Relaxed structures from a DFT study of a Si dangling bond (backed by three N) near the interface of Si3N4 on the polar faces of GaN

They can include metastable forms and reference structures, such as a clean host or a free molecule. Learned potentials proposed many of the starting structures, and made any amorphous part.

A periodic cell (Ga75H20N146Si50, charge -1), relaxed in r2SCAN:
291
Lattice="11.4786 0 0 -0.4415 11.4701 0 -0.2932 -0.2245 23.9293" pbc="T T T"
H 7.262 10.298 0.021
N 10.162 1.23 0.444
N 0.048 6.626 0.565
N 9.188 4.403 0.691
N 1.689 0.429 0.85
N 6.995 1.967 0.81
N 3.841 2.707 0.844
N 0.767 3.565 0.837
N 6.137 4.98 0.769
N 2.174 8.854 0.832
N 10.542 9.632 0.787
N 4.31 11.085 0.774
N 3.063 5.774 0.878
N 8.308 7.353 0.934
N 5.27 8.076 0.894
N 7.421 10.404 1.013
Ga 8.744 2.499 1.241
Ga 10.142 7.835 1.346
Ga 9.235 10.971 1.31
Ga 6.531 0.27 1.437
Ga 3.381 0.894 1.447
Ga 0.404 1.678 1.352
Ga 5.692 3.173 1.404
Ga 10.955 4.874 1.417
Ga 4.762 6.258 1.41
Ga 1.791 7.028 1.372
Ga 0.843 10.178 1.378
Ga 2.586 4.08 1.461
Ga 7.85 5.556 1.459
Ga 3.923 9.338 1.486
Ga 7.004 8.616 1.554
N 0.357 1.741 3.336
N 8.799 2.504 3.27
N 10.97 4.831 3.342
N 10.108 7.845 3.314
N 9.222 10.937 3.298
N 6.534 0.195 3.398
N 3.476 0.945 3.403
N 5.654 3.261 3.37
N 2.571 4 3.408
N 7.877 5.548 3.383
N 4.818 6.317 3.386
N 1.697 7.089 3.359
N 3.912 9.363 3.409
N 0.816 10.12 3.359
N 7.004 8.612 3.462
Ga 1.683 0.449 3.979
Ga 10.093 1.236 3.988
Ga 7.014 1.995 3.951
Ga 3.902 2.732 4.024
Ga 0.804 3.508 3.995
Ga 9.213 4.266 3.98
Ga 6.104 5.029 4.019
Ga 3.028 5.804 3.98
Ga -0.05 6.601 4.015
Ga 8.353 7.334 4.014
Ga 2.124 8.862 4.019
Ga 10.532 9.646 3.971
Ga 7.458 10.428 4.001
Ga 5.231 8.083 4.054
Ga 4.346 11.156 4.052
N 7.006 1.988 5.928
N 9.214 4.275 5.934
N 3.022 5.804 5.948
N 10.528 9.648 5.934
N 1.686 0.457 5.957
N 10.092 1.223 5.955
N 3.901 2.742 5.977
N 0.809 3.51 5.953
N 6.114 5.033 5.962
N -0.066 6.582 5.964
N 8.342 7.345 5.957
N 5.226 8.096 5.99
N 2.13 8.876 5.969
N 7.453 10.415 5.956
N 4.342 11.159 5.997
Ga 6.559 0.21 6.597
Ga 3.444 0.965 6.619
Ga 0.379 1.731 6.621
Ga 8.761 2.492 6.584
Ga 5.672 3.243 6.59
Ga 2.576 4.023 6.599
Ga 10.979 4.788 6.59
Ga 7.883 5.553 6.562
Ga 4.783 6.299 6.599
Ga 1.712 7.085 6.592
Ga 10.103 7.878 6.6
Ga 7.003 8.626 6.575
Ga 3.894 9.372 6.611
Ga 0.807 10.151 6.618
Ga 9.215 10.911 6.608
N 8.756 2.498 8.537
N 5.663 3.239 8.542
N 10.99 4.791 8.541
N 7.877 5.566 8.499
N 4.785 6.289 8.546
N 1.715 7.09 8.534
N 10.107 7.906 8.549
N 6.994 8.63 8.518
N 3.889 9.358 8.549
N 6.545 0.197 8.559
N 3.442 0.968 8.574
N 0.385 1.729 8.595
N 2.574 4.02 8.558
N 0.813 10.149 8.589
N 9.211 10.91 8.569
Ga 9.203 4.302 9.129
Ga -0.056 6.601 9.139
Ga 8.332 7.356 9.12
Ga 5.231 8.084 9.14
Ga 10.083 1.228 9.196
Ga 6.989 1.982 9.189
Ga 3.894 2.751 9.219
Ga 0.83 3.515 9.244
Ga 6.125 5.018 9.159
Ga 3.01 5.801 9.201
Ga 2.131 8.861 9.225
Ga 7.44 10.4 9.19
Ga 4.315 11.143 9.177
Ga 1.703 0.443 9.282
Ga 10.543 9.681 9.287
N 9.195 4.344 11.05
N 8.341 7.38 11.031
N 10.057 1.243 11.134
N 6.137 4.987 11.109
N 3 5.803 11.145
N -0.062 6.635 11.056
N 5.24 8.049 11.073
N 4.272 11.097 11.111
N 6.988 1.966 11.155
N 3.891 2.758 11.172
N 0.822 3.528 11.239
N 2.141 8.835 11.179
N 7.423 10.398 11.156
N 1.709 0.427 11.257
N 10.549 9.745 11.316
Ga 6.469 0.162 11.719
Ga 8.77 2.568 11.699
Ga 10.956 4.87 11.662
Ga 7.867 5.627 11.719
Ga 4.792 6.255 11.709
Ga 10.088 7.898 11.733
Ga 6.993 8.588 11.703
Ga 5.662 3.22 11.784
Ga 1.67 7.053 11.823
Ga 3.928 9.285 11.755
Ga 3.478 0.964 11.868
Ga 0.346 1.71 11.853
Ga 2.597 4.053 11.93
Ga 9.12 11.002 11.877
Ga 0.924 10.105 12.018
H 3.706 1.106 13.441
H 0.207 1.51 13.388
N 6.098 0.014 13.548
N 8.946 2.952 13.546
N 10.789 5.202 13.59
N 8.078 5.779 13.629
N 5.003 6.107 13.602
N 9.994 7.82 13.624
N 6.978 8.28 13.585
N 1.394 7.131 13.74
N 4.055 8.687 13.736
N 2.936 4.277 13.801
N 9.023 -0.009 13.93
N 5.57 3.138 13.87
H -0.022 4.535 14.014
N 1.559 9.818 13.958
H 6.54 3.395 14.092
Si 9.144 4.575 14.086
H 4.257 9.62 14.129
Si 8.398 7.425 14.153
Si 5.492 7.614 14.201
Si -0.225 6.84 14.278
Si 4.54 4.656 14.362
H 0.434 2.651 14.461
Si 2.379 8.339 14.483
H 9.319 10.966 14.485
Si 5.608 1.336 14.598
Si 6.955 11.173 14.62
Si 8.837 1.717 14.712
N 0.537 3.396 15.152
N 7.261 1.376 15.282
Si 2.161 3.902 15.274
Si 0.892 10.598 15.259
N 1.521 0.806 15.51
N 9.187 4.32 15.747
N 10.668 10.646 15.68
N 3.362 2.738 15.85
N 8.471 7.871 15.845
N 4.659 0.46 15.91
N 10.095 1.832 15.906
N 5.692 7.654 15.904
N 6.578 10.17 15.916
N -0.402 6.79 16.021
N 4.682 4.84 16.086
Si 10.599 3.459 16.183
N 2.804 8.045 16.159
Si -0.104 0.805 16.289
Si 3.022 1.176 16.287
H 8.989 5.087 16.381
N 1.924 5.247 16.4
Si 7.044 8.585 16.451
Si 9.783 7.576 16.92
Si 4.375 7.916 16.904
N 1.287 10.024 16.897
Si 5.28 10.859 16.933
Si 4.533 3.35 16.987
H 6.427 2.076 17.078
Si 3.416 5.392 17.205
Si 0.471 5.747 17.168
Si -0.368 10.196 17.306
N 4.247 9.571 17.529
N 11.048 4.207 17.62
Si 2.509 9.158 17.606
N 5.688 2.366 17.723
N 2.597 1.348 17.934
N 10.299 8.92 17.948
N -0.145 0.322 18.006
N 9.348 6.439 18.099
N 4.005 6.702 18.095
N 7.13 8.819 18.138
N 6.864 0.129 18.183
N 3.486 3.999 18.2
H 2.057 0.604 18.349
N 0.57 6.732 18.604
H 8.703 2.127 18.699
Si 7.74 6.042 18.716
Si 2.673 2.727 18.947
Si 7.378 10.363 18.905
Si 9.989 3.909 19.049
N 9.622 2.209 19.126
Si 5.923 1.28 19.161
N 8.305 4.441 19.292
N 2.097 8.838 19.333
Si 10.357 0.695 19.424
Si 10.504 6.501 19.371
N 8.989 10.682 19.524
Si 6.548 8.008 19.645
Si 10.117 9.298 19.658
Si 4.278 6.275 19.811
Si 1.586 7.256 19.94
N 4.999 -0.07 19.957
N 1.297 3.022 19.967
N 3.811 2.294 20.135
N 10.89 4.968 20.084
N 5.405 4.896 20.193
N 4.911 7.904 20.24
N 2.55 5.852 20.265
N 9.92 7.779 20.339
N 6.658 9.695 20.319
N 6.402 2.483 20.378
Si 7.107 4.072 20.421
N 7.54 6.841 20.381
N 2.154 0.31 20.515
Si 1.1 4.652 20.598
N -0.016 9.893 20.605
Si 1.729 10.052 20.586
Si 3.79 0.725 20.797
Si 4.899 3.357 20.77
Si 4.832 9.691 20.789
N 10.996 0.943 21.138
Si 1.14 1.593 21.054
H -0.372 10.707 21.121
Si 8.72 7.397 21.51
H 0.167 8.229 21.543
N 0.719 7.372 21.589
N 3.16 9.86 21.668
Si 7.288 10.083 21.906
N 8.363 0.299 22.128
N 7.369 4.304 22.18
N 0.779 4.823 22.32
H 7.548 0.851 22.416
N 4.526 3.622 22.433
N 9.572 6.035 22.404
N 8.289 8.8 22.372
N 5.553 10.129 22.408
N 4.086 0.925 22.479
Si 9.802 1.264 22.486
N 1.681 2.291 22.544
N 10.124 3.034 22.53
H 5.483 6.119 22.579
Si -0.147 6.235 22.659
Si 8.976 4.407 22.834
Si 5.794 4.722 22.939
Si 4.069 10.807 22.942
Si 3.435 2.393 23.047
Si 0.385 3.348 23.039
H 1.935 8.62 23.738
H 10.145 9.384 23.696
H 5.018 7.908 23.803
H 7.965 7.279 23.852

A periodic cell (Ga75H20N146Si50, charge +1), relaxed in r2SCAN:
291
Lattice="11.4786 0 0 -0.4415 11.4701 0 -0.2932 -0.2245 23.9293" pbc="T T T"
H 7.25 10.293 0.022
N 10.156 1.235 0.438
N 0.032 6.635 0.54
N 9.179 4.409 0.687
N 1.684 0.436 0.83
N 6.989 1.968 0.785
N 3.834 2.717 0.838
N 0.758 3.569 0.836
N 6.128 4.982 0.767
N 2.166 8.861 0.833
N 10.539 9.64 0.785
N 4.299 11.095 0.784
N 3.054 5.78 0.853
N 8.301 7.356 0.934
N 5.263 8.082 0.895
N 7.417 10.405 1.01
Ga 8.731 2.499 1.261
Ga 9.231 10.974 1.324
Ga 0.402 1.679 1.363
Ga 5.689 3.17 1.415
Ga 10.948 4.875 1.427
Ga 4.745 6.266 1.421
Ga 1.787 7.034 1.373
Ga 10.133 7.847 1.357
Ga 0.842 10.189 1.394
Ga 6.529 0.277 1.451
Ga 3.366 0.905 1.462
Ga 2.582 4.093 1.47
Ga 7.84 5.562 1.472
Ga 3.915 9.341 1.499
Ga 6.994 8.618 1.568
N 0.355 1.744 3.335
N 8.794 2.507 3.268
N 10.966 4.836 3.34
N 10.105 7.85 3.312
N 9.219 10.941 3.297
N 6.532 0.2 3.399
N 3.471 0.951 3.406
N 5.653 3.262 3.369
N 2.569 4.006 3.407
N 7.873 5.551 3.385
N 4.812 6.319 3.385
N 1.692 7.092 3.351
N 3.909 9.367 3.414
N 0.815 10.128 3.362
N 7.001 8.615 3.467
Ga 1.68 0.454 3.995
Ga 10.091 1.24 3.995
Ga 7.011 1.998 3.966
Ga 3.899 2.737 4.032
Ga 0.802 3.511 4.001
Ga 9.209 4.269 3.988
Ga 6.099 5.032 4.025
Ga 3.022 5.81 3.99
Ga -0.052 6.605 4.02
Ga 8.351 7.338 4.022
Ga 2.121 8.866 4.025
Ga 10.531 9.651 3.98
Ga 7.455 10.431 4.011
Ga 5.227 8.085 4.062
Ga 4.343 11.161 4.059
N 7.008 1.989 5.933
N 9.215 4.276 5.935
N 10.529 9.65 5.937
N 1.687 0.46 5.963
N 10.094 1.226 5.956
N 3.902 2.745 5.979
N 0.809 3.512 5.954
N 6.114 5.035 5.964
N 3.021 5.808 5.95
N -0.066 6.585 5.964
N 8.344 7.346 5.96
N 5.226 8.097 5.993
N 2.13 8.878 5.972
N 7.454 10.417 5.96
N 4.343 11.162 6
Ga 6.56 0.21 6.601
Ga 3.446 0.968 6.624
Ga 0.38 1.734 6.627
Ga 8.764 2.494 6.588
Ga 5.673 3.245 6.595
Ga 2.576 4.026 6.602
Ga 10.98 4.791 6.593
Ga 7.884 5.555 6.566
Ga 4.784 6.302 6.603
Ga 1.712 7.088 6.596
Ga 10.104 7.88 6.603
Ga 7.004 8.627 6.578
Ga 3.895 9.373 6.614
Ga 0.809 10.154 6.624
Ga 9.217 10.914 6.611
N 8.761 2.498 8.54
N 5.669 3.238 8.545
N 10.994 4.792 8.545
N 7.882 5.567 8.502
N 4.79 6.29 8.548
N 1.719 7.091 8.538
N 6.998 8.628 8.521
N 6.549 0.195 8.562
N 3.447 0.969 8.579
N 0.392 1.729 8.601
N 2.579 4.02 8.56
N 10.111 7.907 8.553
N 3.894 9.358 8.553
N 0.82 10.153 8.596
N 9.217 10.912 8.571
Ga 9.206 4.302 9.128
Ga -0.052 6.603 9.138
Ga 8.336 7.356 9.121
Ga 5.236 8.084 9.14
Ga 10.089 1.23 9.196
Ga 6.995 1.979 9.188
Ga 3.9 2.753 9.215
Ga 0.835 3.516 9.242
Ga 6.13 5.019 9.155
Ga 3.015 5.802 9.198
Ga 2.136 8.861 9.223
Ga 7.446 10.398 9.184
Ga 4.32 11.143 9.174
Ga 1.71 0.446 9.287
Ga 10.548 9.682 9.281
N 8.347 7.378 11.038
N 10.068 1.244 11.138
N 9.2 4.34 11.054
N 6.145 4.986 11.106
N 3.008 5.803 11.145
N -0.057 6.637 11.06
N 5.249 8.047 11.079
N 4.28 11.094 11.112
N 6.997 1.958 11.158
N 3.9 2.758 11.173
N 0.83 3.529 11.241
N 2.149 8.833 11.183
N 7.435 10.392 11.154
N 1.727 0.433 11.28
N 10.559 9.745 11.318
Ga 10.962 4.869 11.646
Ga 6.483 0.15 11.709
Ga 8.776 2.563 11.697
Ga 7.873 5.623 11.71
Ga 4.8 6.25 11.701
Ga 10.095 7.901 11.726
Ga 7.001 8.589 11.701
Ga 3.935 9.282 11.747
Ga 5.675 3.219 11.769
Ga 1.679 7.05 11.813
Ga 3.504 0.968 11.856
Ga 0.353 1.715 11.856
Ga 2.607 4.053 11.918
Ga 9.131 11 11.859
Ga 0.932 10.105 12.006
H 0.203 1.527 13.394
N 6.1 -0.041 13.539
H 3.848 1.14 13.455
N 8.943 2.947 13.553
N 10.793 5.199 13.584
N 8.082 5.775 13.632
N 5.017 6.092 13.6
N 9.999 7.821 13.63
N 6.984 8.281 13.597
N 1.406 7.118 13.742
N 4.061 8.669 13.75
N 2.96 4.263 13.795
N 9.021 -0.012 13.935
N 5.583 3.126 13.855
H -0.011 4.535 13.993
N 1.571 9.807 13.964
H 6.556 3.363 14.086
Si 9.148 4.569 14.075
Si 8.403 7.415 14.138
H 4.27 9.61 14.121
Si 5.498 7.598 14.189
Si 4.569 4.633 14.346
Si -0.216 6.834 14.251
H 0.449 2.657 14.438
Si 5.563 1.302 14.537
Si 2.388 8.328 14.479
H 9.319 10.958 14.477
Si 6.955 11.162 14.613
Si 8.82 1.705 14.707
N 0.556 3.39 15.147
N 7.235 1.359 15.265
Si 2.182 3.891 15.255
Si 0.892 10.587 15.251
N 1.51 0.795 15.502
N 9.207 4.329 15.747
N 10.666 10.628 15.686
N 3.364 2.72 15.845
N 4.641 0.432 15.897
N 10.087 1.831 15.911
N 5.699 7.623 15.909
N 8.471 7.853 15.855
N 6.589 10.161 15.93
N -0.382 6.788 16.013
N 4.728 4.807 16.085
Si 10.615 3.452 16.154
N 2.804 8.031 16.177
Si -0.113 0.795 16.273
Si 3.011 1.158 16.274
H 9.054 5.123 16.352
N 1.972 5.247 16.388
Si 7.034 8.576 16.428
Si 9.819 7.604 16.874
Si 4.378 7.915 16.898
N 1.293 10.026 16.902
Si 5.262 10.851 16.906
H 6.408 2.022 17.042
Si 4.539 3.315 16.972
Si 0.525 5.753 17.129
Si 3.47 5.374 17.193
Si -0.357 10.196 17.304
N 4.256 9.56 17.537
N 11.086 4.212 17.595
Si 2.516 9.162 17.599
N 5.696 2.333 17.711
N 2.586 1.339 17.925
N 10.31 8.906 17.946
N -0.152 0.31 18.006
N 9.398 6.44 18.075
N 4.094 6.675 18.1
N 6.852 0.098 18.167
N 3.501 3.985 18.194
N 7.085 8.721 18.156
H 2.048 0.596 18.344
H 8.764 2.145 18.599
N 0.633 6.749 18.57
Si 2.659 2.721 18.925
Si 7.37 10.344 18.874
Si 10.132 3.857 19.03
Si 5.912 1.253 19.14
N 9.642 2.205 19.11
Si 8.147 6.032 19.051
N 2.11 8.847 19.34
Si 10.359 0.677 19.419
N 8.35 4.424 19.353
Si 10.633 6.525 19.385
N 8.971 10.662 19.501
Si 10.101 9.296 19.642
Si 6.459 8.145 19.716
Si 4.275 6.265 19.824
N 4.962 -0.068 19.947
N 1.272 3.022 19.949
Si 1.628 7.267 19.944
N 3.779 2.3 20.132
N 10.933 4.978 20.067
N 5.428 4.892 20.16
N 2.569 5.847 20.273
N 7.443 6.879 20.301
N 9.868 7.755 20.305
N 4.872 7.918 20.281
N 6.631 9.754 20.315
N 6.382 2.463 20.356
N 2.127 0.311 20.507
Si 7.081 4.018 20.454
Si 1.136 4.643 20.622
N -0.041 9.87 20.609
Si 1.71 10.059 20.588
Si 3.761 0.737 20.797
Si 4.871 3.36 20.753
Si 4.756 9.745 20.81
N 10.975 0.931 21.131
Si 1.118 1.591 21.054
H -0.401 10.685 21.124
N 0.689 7.352 21.534
Si 8.722 7.398 21.535
H 0.171 8.231 21.507
N 3.125 9.875 21.682
Si 7.241 10.12 21.917
N 8.346 0.3 22.142
N 7.359 4.299 22.173
N 0.77 4.826 22.321
N 8.205 8.777 22.322
N 4.508 3.638 22.41
N 9.545 6.03 22.364
N 5.518 10.153 22.399
H 7.554 0.835 22.521
N 4.069 0.939 22.47
Si 9.795 1.26 22.509
N 1.668 2.302 22.529
N 10.116 3.038 22.513
H 5.495 6.114 22.556
Si -0.155 6.235 22.664
Si 8.963 4.388 22.85
Si 0.376 3.349 23.048
Si 5.777 4.719 22.955
Si 4.04 10.832 22.971
Si 3.42 2.404 23.051
H 1.934 8.639 23.741
H 10.187 9.408 23.694
H 5.005 7.91 23.805
H 7.94 7.271 23.855

A periodic cell (Ga75H20N146Si50, net moment 1 μB), relaxed in r2SCAN:
291
Lattice="11.4786 0 0 -0.4415 11.4701 0 -0.2932 -0.2245 23.9293" pbc="T T T"
H 7.249 10.301 0.025
N 10.16 1.233 0.445
N 0.035 6.631 0.55
N 9.183 4.407 0.689
N 1.686 0.434 0.842
N 6.992 1.968 0.799
N 3.838 2.716 0.842
N 0.762 3.569 0.838
N 6.132 4.983 0.768
N 2.168 8.859 0.834
N 10.539 9.637 0.786
N 4.302 11.093 0.783
N 3.058 5.779 0.866
N 8.304 7.357 0.932
N 5.265 8.081 0.896
N 7.418 10.406 1.014
Ga 8.737 2.501 1.253
Ga 9.233 10.975 1.319
Ga 6.529 0.276 1.449
Ga 0.403 1.681 1.36
Ga 5.691 3.173 1.411
Ga 10.95 4.876 1.422
Ga 4.752 6.264 1.416
Ga 1.786 7.032 1.37
Ga 10.136 7.842 1.351
Ga 0.842 10.185 1.388
Ga 3.372 0.903 1.457
Ga 2.583 4.088 1.467
Ga 7.845 5.562 1.464
Ga 3.917 9.34 1.494
Ga 6.999 8.617 1.562
N 0.356 1.743 3.338
N 8.796 2.506 3.271
N 10.967 4.834 3.342
N 10.106 7.849 3.313
N 9.22 10.94 3.299
N 6.533 0.199 3.402
N 3.473 0.95 3.407
N 5.653 3.262 3.371
N 2.57 4.004 3.409
N 7.875 5.551 3.383
N 4.815 6.319 3.386
N 1.693 7.092 3.355
N 3.909 9.366 3.413
N 0.815 10.125 3.362
N 7.002 8.615 3.465
Ga 1.681 0.453 3.99
Ga 10.091 1.239 3.993
Ga 7.012 1.998 3.961
Ga 3.9 2.736 4.03
Ga 0.803 3.511 4
Ga 9.21 4.269 3.985
Ga 6.101 5.032 4.022
Ga 3.024 5.808 3.986
Ga -0.052 6.604 4.019
Ga 8.351 7.337 4.019
Ga 2.121 8.864 4.023
Ga 10.531 9.649 3.977
Ga 7.456 10.43 4.008
Ga 5.229 8.085 4.06
Ga 4.343 11.159 4.057
N 7.007 1.989 5.933
N 9.214 4.276 5.936
N 10.528 9.649 5.938
N 1.687 0.459 5.962
N 10.092 1.225 5.957
N 3.901 2.745 5.98
N 0.809 3.512 5.955
N 6.114 5.034 5.964
N 3.021 5.807 5.95
N -0.067 6.584 5.965
N 8.343 7.346 5.96
N 5.226 8.097 5.993
N 2.129 8.877 5.972
N 7.454 10.416 5.96
N 4.342 11.161 6.001
Ga 6.559 0.21 6.601
Ga 3.445 0.967 6.624
Ga 0.379 1.733 6.626
Ga 8.762 2.494 6.588
Ga 5.673 3.245 6.594
Ga 2.576 4.025 6.602
Ga 10.979 4.79 6.593
Ga 7.884 5.554 6.566
Ga 4.783 6.301 6.602
Ga 1.712 7.087 6.596
Ga 10.103 7.88 6.603
Ga 7.003 8.627 6.578
Ga 3.894 9.373 6.614
Ga 0.808 10.153 6.623
Ga 9.215 10.913 6.612
N 8.758 2.498 8.541
N 5.666 3.238 8.546
N 10.992 4.792 8.545
N 7.879 5.567 8.503
N 4.788 6.29 8.549
N 1.717 7.09 8.538
N 6.996 8.629 8.522
N 6.547 0.196 8.562
N 3.445 0.969 8.579
N 0.388 1.729 8.599
N 2.576 4.02 8.561
N 10.109 7.906 8.553
N 3.891 9.358 8.553
N 0.816 10.15 8.594
N 9.214 10.911 8.572
Ga 9.205 4.302 9.131
Ga -0.054 6.602 9.141
Ga 8.334 7.356 9.123
Ga 5.234 8.084 9.143
Ga 10.086 1.229 9.198
Ga 6.992 1.98 9.191
Ga 3.897 2.752 9.219
Ga 0.833 3.516 9.245
Ga 6.128 5.019 9.159
Ga 3.013 5.802 9.202
Ga 2.133 8.861 9.225
Ga 7.443 10.399 9.19
Ga 4.318 11.143 9.178
Ga 1.706 0.444 9.287
Ga 10.545 9.682 9.286
N 8.345 7.378 11.037
N 10.063 1.244 11.138
N 9.198 4.342 11.054
N 6.141 4.986 11.11
N 3.005 5.803 11.147
N -0.059 6.636 11.06
N 5.245 8.048 11.079
N 4.277 11.095 11.114
N 6.993 1.961 11.159
N 3.895 2.758 11.174
N 0.827 3.528 11.242
N 2.146 8.834 11.183
N 7.429 10.395 11.158
N 1.718 0.429 11.269
N 10.554 9.744 11.319
Ga 6.476 0.156 11.717
Ga 8.773 2.565 11.7
Ga 10.96 4.869 11.656
Ga 7.871 5.624 11.717
Ga 4.797 6.252 11.707
Ga 10.092 7.899 11.734
Ga 6.998 8.588 11.705
Ga 5.668 3.219 11.777
Ga 1.675 7.051 11.82
Ga 3.932 9.283 11.753
Ga 3.49 0.965 11.867
Ga 0.35 1.712 11.856
Ga 2.603 4.053 11.927
Ga 9.127 11.001 11.87
Ga 0.929 10.105 12.013
H 3.765 1.119 13.447
H 0.206 1.519 13.394
N 6.102 -0.011 13.549
N 8.944 2.949 13.552
N 10.793 5.199 13.588
N 8.082 5.776 13.634
N 5.013 6.099 13.603
N 9.998 7.82 13.631
N 6.983 8.281 13.594
N 1.402 7.124 13.743
N 4.059 8.677 13.747
N 2.951 4.272 13.802
N 9.025 -0.011 13.935
N 5.579 3.13 13.867
H -0.015 4.535 14.006
N 1.567 9.812 13.963
H 6.551 3.378 14.089
Si 9.149 4.571 14.083
Si 8.401 7.419 14.15
H 4.264 9.615 14.128
Si 5.496 7.606 14.197
Si -0.218 6.836 14.268
Si 4.557 4.644 14.358
H 0.446 2.656 14.454
Si 2.384 8.332 14.485
H 9.324 10.962 14.483
Si 5.596 1.321 14.575
Si 6.959 11.166 14.62
Si 8.833 1.71 14.712
N 0.55 3.396 15.154
N 7.254 1.366 15.28
Si 2.174 3.9 15.27
Si 0.894 10.593 15.256
N 1.519 0.801 15.508
N 9.201 4.324 15.749
N 10.669 10.639 15.682
N 4.654 0.449 15.905
N 10.095 1.832 15.91
N 3.366 2.731 15.851
N 5.695 7.638 15.909
N 8.47 7.859 15.856
N 6.588 10.165 15.93
N -0.387 6.787 16.018
N 4.71 4.825 16.089
Si 10.611 3.456 16.173
N 2.805 8.036 16.173
Si -0.105 0.8 16.283
Si 3.019 1.169 16.282
H 9.035 5.111 16.364
N 1.952 5.249 16.402
Si 7.038 8.578 16.445
Si 9.805 7.584 16.9
Si 4.377 7.919 16.905
N 1.29 10.024 16.9
Si 5.271 10.856 16.921
Si 4.539 3.333 16.982
H 6.422 2.05 17.064
Si 3.449 5.386 17.205
Si 0.499 5.748 17.156
Si -0.363 10.195 17.304
N 4.25 9.569 17.535
N 11.069 4.206 17.614
Si 2.512 9.161 17.605
N 5.696 2.351 17.72
N 2.593 1.345 17.931
N 10.303 8.912 17.945
N -0.146 0.314 18.007
N 9.386 6.435 18.089
N 4.066 6.689 18.103
N 6.856 0.112 18.176
N 3.498 3.994 18.201
N 7.089 8.758 18.157
H 2.051 0.603 18.346
N 0.598 6.74 18.595
H 8.735 2.132 18.651
Si 7.904 6.007 18.803
Si 2.67 2.725 18.938
Si 7.373 10.352 18.887
Si 10.053 3.883 19.047
N 9.634 2.203 19.121
Si 5.917 1.268 19.153
N 8.342 4.431 19.328
N 2.106 8.843 19.34
Si 10.359 0.683 19.421
Si 10.557 6.505 19.376
N 8.979 10.667 19.509
Si 10.112 9.292 19.65
Si 6.503 8.109 19.72
Si 4.275 6.272 19.826
Si 1.601 7.262 19.946
N 4.979 -0.069 19.955
N 1.293 3.022 19.963
N 3.806 2.296 20.129
N 10.915 4.97 20.079
N 5.424 4.898 20.173
N 2.562 5.854 20.272
N 7.5 6.86 20.284
N 9.9 7.767 20.324
N 4.893 7.917 20.274
N 6.642 9.742 20.323
N 6.398 2.472 20.369
Si 7.108 4.04 20.438
N 2.142 0.314 20.512
Si 1.117 4.648 20.612
N -0.027 9.885 20.604
Si 1.718 10.059 20.588
Si 3.776 0.735 20.8
Si 4.892 3.362 20.759
Si 4.784 9.73 20.807
N 10.986 0.935 21.137
Si 1.129 1.594 21.056
H -0.387 10.7 21.118
Si 8.706 7.377 21.492
H 0.166 8.23 21.531
N 0.706 7.366 21.57
N 3.14 9.873 21.68
Si 7.263 10.095 21.92
N 8.36 0.289 22.147
N 7.365 4.301 22.176
N 0.773 4.826 22.323
N 8.22 8.758 22.334
N 4.518 3.634 22.419
N 9.552 6.027 22.375
N 5.532 10.144 22.409
H 7.559 0.829 22.496
N 4.078 0.936 22.477
Si 9.802 1.259 22.502
N 1.674 2.298 22.539
N 10.12 3.033 22.524
H 5.494 6.119 22.567
Si -0.158 6.236 22.658
Si 8.97 4.396 22.842
Si 5.787 4.721 22.947
Si 3.428 2.403 23.049
Si 0.38 3.35 23.046
Si 4.052 10.824 22.962
H 1.932 8.631 23.741
H 10.17 9.397 23.694
H 5.01 7.912 23.805
H 7.955 7.284 23.85
